Relaxed crystal structures

MnFe8 (R-3), relaxed in r2SCAN:
{"group": "R-3", "cell": {"a": 7.079, "c": 7.533}, "sites": [["Mn", "3a", 0, 0, 0], ["Fe", "6c", 0, 0, 0.3365], ["Fe", "18f", 0.3422, 0.0041, 0.1145]]}
